Relaxed structures from a DFT study of these cases:
- tris(cyclopentadienyl)lanthanum adsorbed on bare W(110)
- the reaction LaCp3 → C15H14La* + H* (by C-H scission; LaCp3 = tris(cyclopentadienyl)lanthanum) on bare W(110)
- the reaction LaCp3 → La(C5H5)2* + C5H5* (LaCp3 = tris(cyclopentadienyl)lanthanum) on bare W(110)

They can include metastable forms and reference structures, such as a clean host or a free molecule. Learned potentials proposed many of the starting structures, and made any amorphous part.

A slab (C15H15LaW64), relaxed in r2SCAN+rVV10 with the first 32 atoms held:
95
Lattice="10.9511 0 0 -3.6504 10.3248 0 0 0 27.5" pbc="T T F"
W 0.913 1.291 6
W 3.65 1.291 6
W 6.388 1.291 6
W 9.126 1.291 6
W 0 3.872 6
W 2.738 3.872 6
W 5.476 3.872 6
W 8.213 3.872 6
W -0.913 6.453 6
W 1.825 6.453 6
W 4.563 6.453 6
W 7.301 6.453 6
W -1.825 9.034 6
W 0.913 9.034 6
W 3.65 9.034 6
W 6.388 9.034 6
W 0 0 8.235
W 2.738 0 8.235
W 5.476 0 8.235
W 8.213 0 8.235
W -0.913 2.581 8.235
W 1.825 2.581 8.235
W 4.563 2.581 8.235
W 7.301 2.581 8.235
W -1.825 5.162 8.235
W 0.913 5.162 8.235
W 3.65 5.162 8.235
W 6.388 5.162 8.235
W -2.738 7.744 8.235
W 0 7.744 8.235
W 2.738 7.744 8.235
W 5.476 7.744 8.235
W 0.907 1.293 10.474
W 3.65 1.287 10.485
W 6.38 1.297 10.489
W 9.126 1.286 10.462
W -0.01 3.878 10.478
W 2.744 3.853 10.472
W 5.474 3.864 10.469
W 8.199 3.879 10.491
W 4.588 6.45 10.47
W 7.307 6.438 10.477
W -0.918 6.463 10.485
W 1.827 6.452 10.457
W -1.818 9.044 10.462
W 0.921 9.026 10.478
W 3.651 9.03 10.464
W 6.403 9.027 10.484
W 0.001 0.029 12.627
W -0.91 2.574 12.639
W 1.819 2.589 12.65
W 7.312 2.557 12.605
W 3.632 5.145 12.569
W 0.924 5.161 12.646
W 0.04 7.746 12.607
W 5.455 7.778 12.636
W -0.916 10.317 12.61
W 1.839 10.29 12.622
W 4.575 10.319 12.629
W -1.81 5.162 12.721
W 2.751 7.711 12.656
W 4.542 2.563 12.765
W 6.369 5.132 12.815
W -2.73 7.778 12.763
H 4.735 1.481 14.509
C 6.659 7.119 14.578
C 8.033 5.228 14.749
C -2.074 6.452 14.77
C 6.602 5.647 14.892
C 8.017 7.634 14.876
H 5.809 7.748 14.903
H -1.094 6.452 15.23
C 4.507 2.262 15.297
H 8.361 4.34 15.278
La 3.833 4.968 15.57
H -2.728 8.447 15.56
H 3.35 8.451 15.576
H 2.334 1.863 15.65
H 6.562 2.823 15.938
H 6.225 5.386 15.898
C 3.278 2.239 16.028
H 1.104 7.075 15.989
C 5.511 2.749 16.179
C 3.218 7.666 16.31
C 2.024 6.946 16.541
C 4.18 7.222 17.247
C 3.519 2.767 17.302
C 4.903 3.085 17.395
H 5.186 7.604 17.355
C 2.244 6.062 17.619
H 1.515 5.389 18.048
H 2.787 2.897 18.086
C 3.577 6.236 18.059
H 5.402 3.485 18.267
H 4.044 5.722 18.887

A slab (C15H15LaW64), relaxed in r2SCAN+rVV10 with the first 32 atoms held:
95
Lattice="10.9511 0 0 -3.6504 10.3248 0 0 0 27.5" pbc="T T F"
W 0.913 1.291 6
W 3.65 1.291 6
W 6.388 1.291 6
W 9.126 1.291 6
W 0 3.872 6
W 2.738 3.872 6
W 5.476 3.872 6
W 8.213 3.872 6
W -0.913 6.453 6
W 1.825 6.453 6
W 4.563 6.453 6
W 7.301 6.453 6
W -1.825 9.034 6
W 0.913 9.034 6
W 3.65 9.034 6
W 6.388 9.034 6
W 0 0 8.235
W 2.738 0 8.235
W 5.476 0 8.235
W 8.213 0 8.235
W -0.913 2.581 8.235
W 1.825 2.581 8.235
W 4.563 2.581 8.235
W 7.301 2.581 8.235
W -1.825 5.162 8.235
W 0.913 5.162 8.235
W 3.65 5.162 8.235
W 6.388 5.162 8.235
W -2.738 7.744 8.235
W 0 7.744 8.235
W 2.738 7.744 8.235
W 5.476 7.744 8.235
W 0.908 1.282 10.463
W 3.641 1.293 10.484
W 6.378 1.298 10.481
W 9.124 1.29 10.48
W 0.014 3.862 10.483
W 2.748 3.864 10.474
W 5.47 3.879 10.485
W 8.219 3.869 10.464
W 1.839 6.443 10.483
W 7.305 6.45 10.482
W -0.911 6.452 10.468
W 4.569 6.46 10.463
W -1.821 9.031 10.482
W 0.918 9.03 10.464
W 3.65 9.036 10.479
W 6.388 9.034 10.488
W 7.315 2.586 12.638
W 10.022 2.571 12.629
W -1.813 5.149 12.64
W 0.872 5.193 12.632
W 6.424 5.177 12.609
W 0.017 7.738 12.64
W 5.479 7.747 12.635
W 2.743 7.762 12.629
W -0.914 10.287 12.609
W 1.826 10.311 12.638
W 7.299 10.321 12.635
W 4.583 2.567 12.725
W -2.733 7.741 12.65
W 4.568 10.322 12.656
W 1.809 2.557 12.752
W 3.668 5.186 12.753
C 1.983 4.406 14.568
C 3.358 2.508 14.758
C 4.228 3.735 14.761
C 1.93 2.931 14.852
C 3.357 4.942 14.853
H 1.112 5.023 14.861
H 3.685 1.586 15.224
H 5.206 3.73 15.229
H 1.193 2.448 15.498
H 3.567 5.797 15.5
H -0.475 4.507 16.605
H 1.076 6.695 16.636
H 5.65 1.793 16.747
La 2.84 3.789 17.26
C 0.208 4.791 17.396
C 1.023 5.942 17.413
C 5.124 2.135 17.629
H 3.639 0.514 17.979
H 6.168 4.04 18.118
C 4.065 1.463 18.278
C 5.396 3.318 18.351
C 0.413 4.092 18.61
C 1.734 5.956 18.638
H -0.087 3.181 18.91
H 2.423 6.725 18.962
C 3.69 2.225 19.409
C 1.347 4.82 19.381
C 4.512 3.371 19.454
H 2.919 1.966 20.122
H 4.483 4.145 20.208
H 1.7 4.555 20.366

A slab (C15H15LaW64), relaxed in r2SCAN+rVV10 with the first 32 atoms held:
95
Lattice="10.9511 0 0 -3.6504 10.3248 0 0 0 27.5" pbc="T T F"
W 0.913 1.291 6
W 3.65 1.291 6
W 6.388 1.291 6
W 9.126 1.291 6
W 0 3.872 6
W 2.738 3.872 6
W 5.476 3.872 6
W 8.213 3.872 6
W -0.913 6.453 6
W 1.825 6.453 6
W 4.563 6.453 6
W 7.301 6.453 6
W -1.825 9.034 6
W 0.913 9.034 6
W 3.65 9.034 6
W 6.388 9.034 6
W 0 0 8.235
W 2.738 0 8.235
W 5.476 0 8.235
W 8.213 0 8.235
W -0.913 2.581 8.235
W 1.825 2.581 8.235
W 4.563 2.581 8.235
W 7.301 2.581 8.235
W -1.825 5.162 8.235
W 0.913 5.162 8.235
W 3.65 5.162 8.235
W 6.388 5.162 8.235
W -2.738 7.744 8.235
W 0 7.744 8.235
W 2.738 7.744 8.235
W 5.476 7.744 8.235
W 6.393 9.05 10.437
W 0.912 1.289 10.464
W 3.659 1.265 10.47
W 6.398 1.283 10.497
W 9.111 1.314 10.47
W -0.004 3.877 10.474
W 2.722 3.869 10.464
W 5.485 3.881 10.498
W 8.195 3.888 10.491
W 1.832 6.44 10.484
W 4.575 6.433 10.485
W -0.913 6.453 10.47
W 7.294 6.457 10.478
W -1.822 9.035 10.473
W 0.901 9.034 10.473
W 3.635 9.036 10.47
W 0 0.011 12.603
W -0.899 2.598 12.597
W 1.824 2.598 12.632
W 4.55 2.594 12.565
W -1.822 5.163 12.63
W 0.906 5.174 12.641
W 5.447 7.733 12.63
W -2.718 7.76 12.6
W -0.005 7.758 12.641
W 2.666 7.751 12.578
W 4.603 10.291 12.597
W 2.745 0.019 12.656
W 5.451 0.036 12.831
W 7.253 2.559 12.831
W 6.423 5.142 12.782
W 3.65 5.155 12.822
C 5.22 6.33 14.428
C 7.27 0.634 14.453
H 5.257 7.495 14.564
H 4.556 10.257 14.556
C 3.977 5.745 15.042
C 6.088 0.029 15.144
C 7.507 1.928 15.147
C 6.348 5.633 15.086
H 2.294 9.275 15.147
H 8.504 2.363 15.173
H 7.31 6.123 15.183
H 3.101 6.38 15.171
H 0.552 2.493 15.35
La 3.997 2.373 15.451
H -2.157 10.316 15.605
C 1.255 2.153 16.1
C 1.752 0.833 16.235
C 5.808 4.922 16.207
C 4.439 5.007 16.213
C 5.953 0.745 16.386
C 6.757 1.871 16.369
H 6.415 4.495 16.99
H 3.791 4.693 17.026
C 1.805 2.935 17.135
H 5.367 0.403 17.23
H 6.91 2.53 17.211
H 1.591 3.98 17.313
C 2.612 0.805 17.35
H -0.528 10.257 17.73
C 2.655 2.108 17.906
H 3.209 2.406 18.786

A slab (C15H15LaW64), relaxed in r2SCAN+rVV10 with the first 32 atoms held:
95
Lattice="10.9511 0 0 -3.6504 10.3248 0 0 0 27.5" pbc="T T F"
W 0.913 1.291 6
W 3.65 1.291 6
W 6.388 1.291 6
W 9.126 1.291 6
W 0 3.872 6
W 2.738 3.872 6
W 5.476 3.872 6
W 8.213 3.872 6
W -0.913 6.453 6
W 1.825 6.453 6
W 4.563 6.453 6
W 7.301 6.453 6
W -1.825 9.034 6
W 0.913 9.034 6
W 3.65 9.034 6
W 6.388 9.034 6
W 0 0 8.235
W 2.738 0 8.235
W 5.476 0 8.235
W 8.213 0 8.235
W -0.913 2.581 8.235
W 1.825 2.581 8.235
W 4.563 2.581 8.235
W 7.301 2.581 8.235
W -1.825 5.162 8.235
W 0.913 5.162 8.235
W 3.65 5.162 8.235
W 6.388 5.162 8.235
W -2.738 7.744 8.235
W 0 7.744 8.235
W 2.738 7.744 8.235
W 5.476 7.744 8.235
W 2.731 3.852 10.449
W 0.912 1.285 10.484
W 3.66 1.281 10.484
W 6.39 1.288 10.483
W 9.123 1.292 10.478
W -0.005 3.873 10.47
W 5.465 3.881 10.503
W 8.196 3.882 10.487
W -0.907 6.448 10.468
W 1.841 6.449 10.48
W 4.587 6.453 10.479
W 7.309 6.466 10.459
W -1.816 9.037 10.483
W 0.92 9.029 10.479
W 3.654 9.033 10.481
W 6.39 9.051 10.465
W 1.8 2.552 12.604
W 7.325 2.558 12.646
W 10.031 2.575 12.647
W 0.888 5.148 12.632
W -1.822 5.174 12.641
W -2.698 7.747 12.61
W 0.029 7.729 12.648
W 4.572 10.313 12.643
W 7.295 10.308 12.641
W 4.572 2.557 12.661
W 3.571 5.094 12.696
W 2.735 7.746 12.661
W 5.498 7.736 12.662
W -0.901 10.323 12.653
W 1.84 10.313 12.654
W 6.454 5.185 12.798
C 3.978 6.605 14.497
C 5.524 6.546 14.617
C 4.607 4.324 14.65
C 3.447 5.236 14.82
C 5.895 5.086 14.853
H 3.436 7.459 14.94
H 4.551 3.293 15.02
H 6.054 7.288 15.227
H 2.528 5.037 15.372
H 6.618 4.807 15.627
H 4.58 9.166 16.155
H 3.148 2.708 16.976
H 5.829 2.601 17.074
C 4.442 8.672 17.11
La 4.601 5.834 17.186
H 2.24 8.347 17.182
C 3.778 3.189 17.713
C 3.21 8.24 17.652
C 5.187 3.133 17.764
H 6.507 8.612 17.935
C 5.456 8.38 18.047
C 3.33 3.954 18.816
C 5.611 3.863 18.9
C 3.463 7.69 18.93
H 2.299 4.161 19.068
H 6.634 3.983 19.23
C 4.852 7.776 19.174
C 4.463 4.36 19.555
H 2.723 7.289 19.608
H 5.36 7.457 20.073
H 4.451 4.944 20.463

A slab (C15H15LaW64), relaxed in r2SCAN+rVV10 with the first 32 atoms held:
95
Lattice="10.9511 0 0 -3.6504 10.3248 0 0 0 27.5" pbc="T T F"
W 0.913 1.291 6
W 3.65 1.291 6
W 6.388 1.291 6
W 9.126 1.291 6
W 0 3.872 6
W 2.738 3.872 6
W 5.476 3.872 6
W 8.213 3.872 6
W -0.913 6.453 6
W 1.825 6.453 6
W 4.563 6.453 6
W 7.301 6.453 6
W -1.825 9.034 6
W 0.913 9.034 6
W 3.65 9.034 6
W 6.388 9.034 6
W 0 0 8.235
W 2.738 0 8.235
W 5.476 0 8.235
W 8.213 0 8.235
W -0.913 2.581 8.235
W 1.825 2.581 8.235
W 4.563 2.581 8.235
W 7.301 2.581 8.235
W -1.825 5.162 8.235
W 0.913 5.162 8.235
W 3.65 5.162 8.235
W 6.388 5.162 8.235
W -2.738 7.744 8.235
W 0 7.744 8.235
W 2.738 7.744 8.235
W 5.476 7.744 8.235
W 0.919 1.297 10.463
W 3.655 1.287 10.482
W 6.39 1.289 10.468
W 9.14 1.281 10.483
W 0 3.874 10.48
W 2.738 3.872 10.487
W 5.48 3.868 10.482
W 8.218 3.867 10.464
W 4.559 6.445 10.462
W -0.923 6.46 10.48
W 1.823 6.452 10.479
W 7.291 6.455 10.483
W -1.831 9.042 10.484
W 0.919 9.031 10.464
W 3.664 9.024 10.483
W 6.399 9.027 10.474
W 2.773 0.014 12.608
W 8.173 0.029 12.633
W -0.908 2.599 12.629
W 1.828 2.584 12.635
W 7.318 2.575 12.641
W 6.387 5.124 12.608
W 9.127 5.147 12.637
W 3.648 5.158 12.634
W 0.015 7.748 12.637
W 2.722 7.733 12.628
W 1.837 10.312 12.64
W 4.567 2.578 12.65
W 0.917 5.159 12.656
W -2.717 7.728 12.723
W 0.017 0.022 12.755
W 5.459 7.719 12.75
C 5.638 9.569 14.569
C 7.008 7.666 14.75
C 5.582 8.093 14.85
C -3.07 8.891 14.756
C 7.013 10.101 14.855
H 4.769 10.188 14.865
H 7.333 6.742 15.216
H -2.09 8.881 15.223
H -0.073 0.626 15.507
H 4.846 7.612 15.498
H 3.2 9.637 16.631
H 8.398 1.502 16.673
H -1.619 6.931 16.705
La 6.519 8.919 17.26
C 8.351 0.743 17.444
C 3.887 9.915 17.421
C -2.155 7.243 17.592
H 7.304 5.613 17.866
C 7.728 6.55 18.203
H -1.111 9.124 18.164
C -1.888 8.397 18.36
C 4.101 9.205 18.627
C 9.068 0.747 18.665
H 3.605 8.29 18.921
H 9.757 1.515 18.992
C 7.341 7.271 19.357
C 5.037 9.928 19.4
C -2.786 8.413 19.454
H 6.561 6.99 20.05
H -2.82 9.159 20.235
H 5.397 9.654 20.38

A slab (C15H15LaW64), relaxed in r2SCAN+rVV10 with the first 32 atoms held:
95
Lattice="10.9511 0 0 -3.6504 10.3248 0 0 0 27.5" pbc="T T F"
W 0.913 1.291 6
W 3.65 1.291 6
W 6.388 1.291 6
W 9.126 1.291 6
W 0 3.872 6
W 2.738 3.872 6
W 5.476 3.872 6
W 8.213 3.872 6
W -0.913 6.453 6
W 1.825 6.453 6
W 4.563 6.453 6
W 7.301 6.453 6
W -1.825 9.034 6
W 0.913 9.034 6
W 3.65 9.034 6
W 6.388 9.034 6
W 0 0 8.235
W 2.738 0 8.235
W 5.476 0 8.235
W 8.213 0 8.235
W -0.913 2.581 8.235
W 1.825 2.581 8.235
W 4.563 2.581 8.235
W 7.301 2.581 8.235
W -1.825 5.162 8.235
W 0.913 5.162 8.235
W 3.65 5.162 8.235
W 6.388 5.162 8.235
W -2.738 7.744 8.235
W 0 7.744 8.235
W 2.738 7.744 8.235
W 5.476 7.744 8.235
W 0.918 1.289 10.477
W 3.628 1.299 10.492
W 6.361 1.294 10.473
W 9.126 1.283 10.458
W 2.751 3.844 10.476
W 0.008 3.863 10.463
W 5.481 3.865 10.491
W 8.199 3.89 10.463
W -0.915 6.459 10.466
W 1.821 6.457 10.471
W 4.572 6.46 10.48
W 7.296 6.464 10.468
W -1.821 9.035 10.476
W 0.919 9.027 10.489
W 3.65 9.031 10.478
W 6.392 9.035 10.472
W 2.743 0.007 12.64
W 5.459 0.002 12.599
W 7.34 2.542 12.594
W 10.014 2.577 12.586
W -1.81 5.177 12.588
W 0.896 5.175 12.602
W 3.652 5.186 12.571
W -0.019 7.746 12.637
W 5.486 7.739 12.639
W 8.212 7.741 12.627
W 4.559 10.312 12.619
W 7.296 10.315 12.619
W 1.841 2.589 12.766
W 6.366 5.174 12.805
W 2.75 7.731 12.792
W 4.557 2.65 12.857
H 0.774 2.108 14.509
C 6.393 3.286 14.454
H 7.3 2.562 14.568
H 2.703 8.78 14.59
C 6.684 4.638 15.01
H 7.722 4.948 15.129
C 5.179 2.788 15.152
H 5.072 1.721 15.338
C 1.123 2.853 15.282
H -0.545 4.348 15.266
C 2.742 7.957 15.361
La 2.786 5.14 15.53
C 0.271 3.883 15.802
H 4.93 7.901 15.785
H 0.585 7.759 15.909
C 3.919 7.712 16.124
C 5.824 4.79 16.154
C 1.623 7.636 16.189
H 2.733 1.677 16.258
C 1.997 2.464 16.33
C 4.986 3.706 16.265
H 5.911 5.597 16.869
H 4.359 3.493 17.125
C 0.651 4.134 17.124
C 1.726 3.267 17.448
C 2.113 7.165 17.413
C 3.533 7.202 17.37
H 0.192 4.853 17.786
H 4.195 6.918 18.177
H 1.518 6.846 18.257
H 2.228 3.214 18.406

A slab (C15H15LaW64), relaxed in r2SCAN+rVV10 with the first 32 atoms held:
95
Lattice="10.9511 0 0 -3.6504 10.3248 0 0 0 27.5" pbc="T T F"
W 0.913 1.291 6
W 3.65 1.291 6
W 6.388 1.291 6
W 9.126 1.291 6
W 0 3.872 6
W 2.738 3.872 6
W 5.475 3.872 6
W 8.213 3.872 6
W -0.913 6.453 6
W 1.825 6.453 6
W 4.563 6.453 6
W 7.301 6.453 6
W -1.825 9.034 6
W 0.913 9.034 6
W 3.65 9.034 6
W 6.388 9.034 6
W 0 0 8.235
W 2.738 0 8.235
W 5.476 0 8.235
W 8.213 0 8.235
W -0.913 2.581 8.235
W 1.825 2.581 8.235
W 4.563 2.581 8.235
W 7.301 2.581 8.235
W -1.825 5.162 8.235
W 0.913 5.162 8.235
W 3.65 5.162 8.235
W 6.388 5.162 8.235
W -2.738 7.744 8.235
W 0 7.744 8.235
W 2.738 7.744 8.235
W 5.475 7.744 8.235
W 2.752 3.89 10.444
W 0.921 1.303 10.48
W 3.65 1.297 10.479
W 6.385 1.289 10.466
W 9.141 1.284 10.495
W 0.006 3.874 10.477
W 5.485 3.867 10.481
W 8.23 3.859 10.484
W 7.301 6.446 10.476
W -0.914 6.455 10.465
W 1.801 6.455 10.471
W 4.572 6.452 10.472
W -1.831 9.038 10.506
W 0.887 9.046 10.488
W 3.651 9.041 10.463
W 6.382 9.022 10.464
W 4.591 2.575 12.624
W 7.298 2.556 12.646
W -1.813 5.141 12.623
W 3.643 5.148 12.624
W 6.383 5.141 12.637
W 0.912 5.186 12.624
W 5.455 7.711 12.647
W 8.196 7.68 12.595
W 2.739 7.763 12.584
W 4.501 10.295 12.613
W 5.453 0.012 12.653
W 2.721 0.056 12.737
W -0.874 2.579 12.738
W 1.838 2.606 12.662
W 7.249 10.265 12.748
W 0.012 7.732 12.768
C 1.935 1.449 14.649
H -0.916 7.755 14.603
C 1.437 0.046 14.729
C -0.465 1.41 14.743
C 0.7 2.33 14.655
C 0 0.05 14.938
H 9.544 1.716 15.189
H 6.139 7.562 15.249
H -1.64 9.595 15.223
H 2.75 1.749 15.301
H 0.723 3.2 15.302
C -0.122 7.613 15.392
La 2.661 7.227 15.544
H 6.78 9.634 15.525
H -0.36 5.426 15.719
H 5.357 5.093 15.874
H 0.404 9.694 16.023
C -0.015 6.381 16.096
C 5.458 7.306 16.058
C 0.351 8.639 16.262
C 5.07 5.994 16.401
C 4.878 8.196 16.994
H 4.994 9.272 17.014
C 0.556 6.639 17.352
C 4.252 6.068 17.55
C 0.772 8.038 17.458
C 4.142 7.429 17.922
H 3.814 5.23 18.073
H 0.768 5.906 18.118
H 1.187 8.553 18.312
H 3.601 7.812 18.774

A slab (C15H15LaW64), relaxed in r2SCAN+rVV10 with the first 32 atoms held:
95
Lattice="10.9511 0 0 -3.6504 10.3248 0 0 0 27.5" pbc="T T F"
W 0.913 1.291 6
W 3.65 1.291 6
W 6.388 1.291 6
W 9.126 1.291 6
W 0 3.872 6
W 2.738 3.872 6
W 5.476 3.872 6
W 8.213 3.872 6
W -0.913 6.453 6
W 1.825 6.453 6
W 4.563 6.453 6
W 7.301 6.453 6
W -1.825 9.034 6
W 0.913 9.034 6
W 3.65 9.034 6
W 6.388 9.034 6
W 0 0 8.235
W 2.738 0 8.235
W 5.476 0 8.235
W 8.213 0 8.235
W -0.913 2.581 8.235
W 1.825 2.581 8.235
W 4.563 2.581 8.235
W 7.301 2.581 8.235
W -1.825 5.162 8.235
W 0.913 5.162 8.235
W 3.65 5.162 8.235
W 6.388 5.162 8.235
W -2.738 7.744 8.235
W 0 7.744 8.235
W 2.738 7.744 8.235
W 5.476 7.744 8.235
W 2.752 3.89 10.443
W 0.921 1.303 10.48
W 3.65 1.297 10.479
W 6.385 1.289 10.466
W 9.141 1.283 10.494
W 0.006 3.874 10.477
W 5.485 3.867 10.481
W 8.23 3.859 10.483
W 7.301 6.446 10.475
W -0.914 6.455 10.465
W 1.801 6.455 10.47
W 4.571 6.452 10.471
W -1.83 9.038 10.506
W 0.887 9.046 10.487
W 3.652 9.041 10.463
W 6.382 9.022 10.464
W 4.591 2.574 12.624
W 7.298 2.555 12.646
W -1.813 5.141 12.622
W 3.643 5.147 12.623
W 6.383 5.141 12.636
W 0.912 5.186 12.623
W 5.454 7.71 12.647
W 8.195 7.68 12.595
W 2.739 7.762 12.582
W 4.502 10.294 12.613
W 5.453 0.012 12.653
W 2.721 0.057 12.736
W -0.874 2.579 12.738
W 1.838 2.606 12.661
W 7.25 10.265 12.747
W 0.012 7.732 12.774
C 1.935 1.45 14.649
H -0.926 7.758 14.592
C 1.435 0.047 14.731
C -0.465 1.413 14.743
C 0.701 2.331 14.654
C -0.002 0.053 14.938
H 9.543 1.721 15.187
H 6.136 7.562 15.245
H -1.644 9.597 15.225
H 2.751 1.75 15.3
H 0.725 3.203 15.3
C -0.114 7.622 15.369
La 2.663 7.25 15.541
H 6.777 9.636 15.522
H -0.338 5.434 15.705
H 5.338 5.103 15.898
H 0.397 9.708 15.999
C -0.007 6.394 16.082
C 5.453 7.318 16.056
C 0.346 8.655 16.242
C 5.056 6.011 16.415
C 4.881 8.222 16.983
H 5.005 9.297 16.991
C 0.553 6.66 17.341
C 0.76 8.061 17.443
C 4.241 6.105 17.564
C 4.141 7.471 17.921
H 3.798 5.276 18.098
H 0.763 5.931 18.111
H 1.167 8.582 18.297
H 3.607 7.866 18.772

A slab (C15H15LaW64), relaxed in r2SCAN+rVV10 with the first 32 atoms held:
95
Lattice="10.9511 0 0 -3.6504 10.3248 0 0 0 27.5" pbc="T T F"
W 0.913 1.291 6
W 3.65 1.291 6
W 6.388 1.291 6
W 9.126 1.291 6
W 0 3.872 6
W 2.738 3.872 6
W 5.476 3.872 6
W 8.213 3.872 6
W -0.913 6.453 6
W 1.825 6.453 6
W 4.563 6.453 6
W 7.301 6.453 6
W -1.825 9.034 6
W 0.913 9.034 6
W 3.65 9.034 6
W 6.388 9.034 6
W 0 0 8.235
W 2.738 0 8.235
W 5.476 0 8.235
W 8.213 0 8.235
W -0.913 2.581 8.235
W 1.825 2.581 8.235
W 4.563 2.581 8.235
W 7.301 2.581 8.235
W -1.825 5.162 8.235
W 0.913 5.162 8.235
W 3.65 5.162 8.235
W 6.388 5.162 8.235
W -2.738 7.744 8.235
W 0 7.744 8.235
W 2.738 7.744 8.235
W 5.476 7.744 8.235
W 0.906 1.293 10.461
W 3.657 1.277 10.486
W 6.388 1.286 10.492
W 9.125 1.288 10.457
W -0.01 3.878 10.48
W 2.741 3.865 10.465
W 5.476 3.868 10.466
W 8.198 3.88 10.5
W 4.589 6.445 10.476
W 7.311 6.442 10.475
W -0.911 6.462 10.483
W 1.83 6.45 10.461
W -1.821 9.041 10.463
W 0.922 9.02 10.484
W 3.639 9.034 10.478
W 6.401 9.024 10.48
W -0.007 0.018 12.626
W -0.898 2.563 12.63
W 1.828 2.576 12.645
W 7.334 2.563 12.607
W 3.653 5.132 12.608
W 0.941 5.162 12.64
W 0.057 7.734 12.628
W 2.768 7.721 12.636
W 5.448 7.765 12.642
W -0.952 10.321 12.598
W 4.592 10.304 12.622
W 4.527 2.537 12.662
W -1.783 5.178 12.731
W 5.493 0.039 12.78
W 6.367 5.142 12.82
W -2.737 7.769 12.752
H 0.316 9.375 13.702
C 5.246 1.439 14.579
C 6.662 7.019 14.555
C 8.172 5.241 14.791
C -2.026 6.515 14.784
H 7.39 2.171 14.893
C 6.712 5.548 14.915
H 5.773 7.587 14.893
C 7.983 7.634 14.855
H -1.04 6.595 15.227
C 6.4 1.928 15.308
H 8.563 4.38 15.322
H 3.282 0.782 15.447
H -2.843 8.457 15.547
C 4.279 1.164 15.628
La 4.395 3.985 15.603
H 6.35 5.368 15.948
H 1.327 5.411 16.037
H 3.302 7.212 16.09
C 6.138 1.972 16.678
C 2.198 5.373 16.677
C 3.245 6.32 16.7
C 4.813 1.479 16.875
H 6.829 2.268 17.456
C 2.493 4.367 17.627
C 4.187 5.903 17.668
H 4.324 1.353 17.832
H 1.878 3.507 17.851
H 5.085 6.435 17.95
C 3.723 4.695 18.241
H 4.212 4.135 19.025

A slab (C15H15LaW64), relaxed in r2SCAN+rVV10 with the first 32 atoms held:
95
Lattice="10.9511 0 0 -3.6504 10.3248 0 0 0 27.5" pbc="T T F"
W 0.913 1.291 6
W 3.65 1.291 6
W 6.388 1.291 6
W 9.126 1.291 6
W 0 3.872 6
W 2.738 3.872 6
W 5.476 3.872 6
W 8.213 3.872 6
W -0.913 6.453 6
W 1.825 6.453 6
W 4.563 6.453 6
W 7.301 6.453 6
W -1.825 9.034 6
W 0.913 9.034 6
W 3.65 9.034 6
W 6.388 9.034 6
W 0 0 8.235
W 2.738 0 8.235
W 5.476 0 8.235
W 8.213 0 8.235
W -0.913 2.581 8.235
W 1.825 2.581 8.235
W 4.563 2.581 8.235
W 7.301 2.581 8.235
W -1.825 5.162 8.235
W 0.913 5.162 8.235
W 3.65 5.162 8.235
W 6.388 5.162 8.235
W -2.738 7.744 8.235
W 0 7.744 8.235
W 2.738 7.744 8.235
W 5.476 7.744 8.235
W 0.907 1.293 10.473
W 3.65 1.287 10.486
W 6.381 1.297 10.489
W 9.126 1.285 10.462
W -0.01 3.878 10.478
W 2.744 3.853 10.473
W 5.474 3.864 10.469
W 8.199 3.879 10.491
W 4.588 6.45 10.47
W 7.306 6.439 10.478
W -0.918 6.463 10.485
W 1.827 6.452 10.457
W -1.818 9.044 10.461
W 0.921 9.026 10.478
W 3.651 9.03 10.464
W 6.403 9.026 10.484
W 0.002 0.03 12.626
W -0.91 2.574 12.64
W 1.82 2.589 12.65
W 7.312 2.558 12.605
W 3.633 5.144 12.569
W 0.924 5.161 12.645
W 0.04 7.746 12.606
W 5.456 7.779 12.636
W -0.915 10.317 12.609
W 1.84 10.291 12.623
W 4.575 10.32 12.629
W -1.81 5.162 12.721
W 2.751 7.711 12.657
W 4.542 2.563 12.764
W 6.37 5.132 12.815
W -2.73 7.778 12.762
H 4.723 1.476 14.513
C 6.664 7.127 14.58
C 8.034 5.233 14.75
C -2.072 6.456 14.771
C 6.604 5.654 14.891
C 8.021 7.638 14.877
H 5.814 7.757 14.905
H -1.09 6.453 15.226
C 4.509 2.254 15.305
H 8.36 4.345 15.281
La 3.84 4.964 15.57
H -2.72 8.453 15.557
H 3.406 8.45 15.594
H 2.338 1.865 15.678
H 6.572 2.812 15.923
H 6.226 5.393 15.896
C 3.286 2.24 16.046
H 1.135 7.108 15.972
C 5.522 2.744 16.174
C 3.253 7.662 16.321
C 2.046 6.961 16.534
C 3.54 2.775 17.314
C 4.197 7.199 17.267
C 4.925 3.09 17.393
H 5.207 7.564 17.392
C 2.239 6.067 17.609
H 1.495 5.403 18.025
H 2.816 2.914 18.104
C 3.568 6.218 18.067
H 5.433 3.494 18.258
H 4.015 5.695 18.898
